Relaxed surfaces of Sn3Ti4C4Ta2 (P63/mmc)

Miller indices refer to the conventional cell with roughly a = 3.2 Å, c = 43.0 Å. A slab's termination, or an adsorbate's site, needn't be the most stable one. Unless it was free, the lattice is the bulk crystal's, which may come from another functional.

A (0001) slab (8 C, 6 Sn, 4 Ta and 8 Ti atoms), relaxed in RPBE:
26
Lattice="3.2061 0 0 -1.6031 2.7766 0 0 0 55.6883" pbc="T T F"
Sn 0 0 7.246
Ti 1.603 0.926 9.802
C 0 1.851 10.846
Ta 0 0 12.171
C 1.603 0.926 13.48
Ti 0 1.851 14.534
Sn 0 0 16.895
Ti 0 1.851 19.251
C 1.603 0.926 20.313
Ta 0 0 21.629
C 0 1.851 22.947
Ti 1.603 0.926 24.01
Sn 0 0 26.347
Sn 0 0 29.342
Ti 0 1.851 31.678
C 1.603 0.926 32.742
Ta 0 0 34.06
C 0 1.851 35.375
Ti 1.603 0.926 36.437
Sn 0 0 38.794
Ti 1.603 0.926 41.154
C 0 1.851 42.209
Ta 0 0 43.517
C 1.603 0.926 44.842
Ti 0 1.851 45.886
Sn 0 0 48.442

A (0001) slab with CO added as an adsorbate (33 C, 1 O, 24 Sn, 16 Ta and 32 Ti atoms), relaxed in RPBE with the first 52 atoms held:
106
Lattice="6.4122 0 0 -3.2061 5.5531 0 0 0 55.6883" pbc="T T F"
Sn 0 0 5.996
Sn 3.206 0 5.996
Sn -1.603 2.777 5.996
Sn 1.603 2.777 5.996
Ti 1.603 0.926 8.552
Ti 4.809 0.926 8.552
Ti 0 3.702 8.552
Ti 3.206 3.702 8.552
C 0 1.851 9.596
C 3.206 1.851 9.596
C -1.603 4.628 9.596
C 1.603 4.628 9.596
Ta 0 0 10.921
Ta 3.206 0 10.921
Ta -1.603 2.777 10.921
Ta 1.603 2.777 10.921
C 1.603 0.926 12.23
C 4.809 0.926 12.23
C 0 3.702 12.23
C 3.206 3.702 12.23
Ti 0 1.851 13.284
Ti 3.206 1.851 13.284
Ti -1.603 4.628 13.284
Ti 1.603 4.628 13.284
Sn 0 0 15.645
Sn 3.206 0 15.645
Sn -1.603 2.777 15.645
Sn 1.603 2.777 15.645
Ti 0 1.851 18.001
Ti 3.206 1.851 18.001
Ti -1.603 4.628 18.001
Ti 1.603 4.628 18.001
C 1.603 0.926 19.063
C 4.809 0.926 19.063
C 0 3.702 19.063
C 3.206 3.702 19.063
Ta 0 0 20.379
Ta 3.206 0 20.379
Ta -1.603 2.777 20.379
Ta 1.603 2.777 20.379
C 0 1.851 21.697
C 3.206 1.851 21.697
C -1.603 4.628 21.697
C 1.603 4.628 21.697
Ti 1.603 0.926 22.76
Ti 4.809 0.926 22.76
Ti 0 3.702 22.76
Ti 3.206 3.702 22.76
Sn 0 0 25.097
Sn 3.206 0 25.097
Sn -1.603 2.777 25.097
Sn 1.603 2.777 25.097
Sn 0 0 28.106
Sn 3.206 0 28.106
Sn -1.603 2.777 28.106
Sn 1.603 2.777 28.106
Ti 0 1.852 30.456
Ti 3.207 1.852 30.456
Ti -1.603 4.628 30.456
Ti 1.603 4.628 30.456
C 1.603 0.926 31.517
C 4.81 0.926 31.517
C 0 3.703 31.517
C 3.207 3.703 31.517
Ta 0 0.001 32.836
Ta 3.207 0.001 32.836
Ta -1.603 2.777 32.836
Ta 1.603 2.777 32.836
C 0 1.852 34.151
C 3.207 1.852 34.151
C -1.603 4.628 34.151
C 1.603 4.628 34.151
Ti 1.603 0.926 35.213
Ti 4.81 0.926 35.213
Ti 0 3.703 35.213
Ti 3.207 3.703 35.213
Sn 0.001 0.001 37.575
Sn 3.207 0.001 37.575
Sn -1.603 2.777 37.575
Sn 1.604 2.777 37.575
Ti 1.604 0.926 39.946
Ti 4.81 0.926 39.946
Ti 0.001 3.703 39.946
Ti 3.207 3.703 39.946
C 0.001 1.852 40.994
C 3.207 1.852 40.994
C -1.603 4.628 40.994
C 1.604 4.628 40.994
Ta 0.001 0.001 42.305
Ta 3.207 0.001 42.305
Ta -1.602 2.777 42.305
Ta 1.603 2.777 42.305
C 1.604 0.926 43.629
C 4.81 0.926 43.628
C 0.001 3.703 43.629
C 3.207 3.703 43.628
Ti 0 1.852 44.671
Ti 3.207 1.852 44.669
Ti -1.603 4.628 44.67
Ti 1.604 4.628 44.669
Sn 0 0.001 47.234
Sn 3.207 0.001 47.209
Sn -1.603 2.777 47.231
Sn 1.604 2.777 47.22
C 0.238 3.177 52.044
O 0.23 4.317 52.065
